Relaxed crystal structures

FeNi4Cd (F-43m), relaxed in r2SCAN:
{"group": "F-43m", "cell": {"a": 6.677}, "sites": [["Cd", "4a", 0, 0, 0], ["Fe", "4c", 0.25, 0.25, 0.25], ["Ni", "16e", 0.6248, 0.6248, 0.6248]]}

Ni2Cd3Ge (Fd-3m), relaxed in r2SCAN:
{"group": "Fd-3m", "origin": 2, "cell": {"a": 11.462}, "sites": [["Cd", "48f", 0.3133, 0.125, 0.125], ["Ni", "32e", 0.294, 0.294, 0.294], ["Ge", "16d", 0.5, 0.5, 0.5]]}
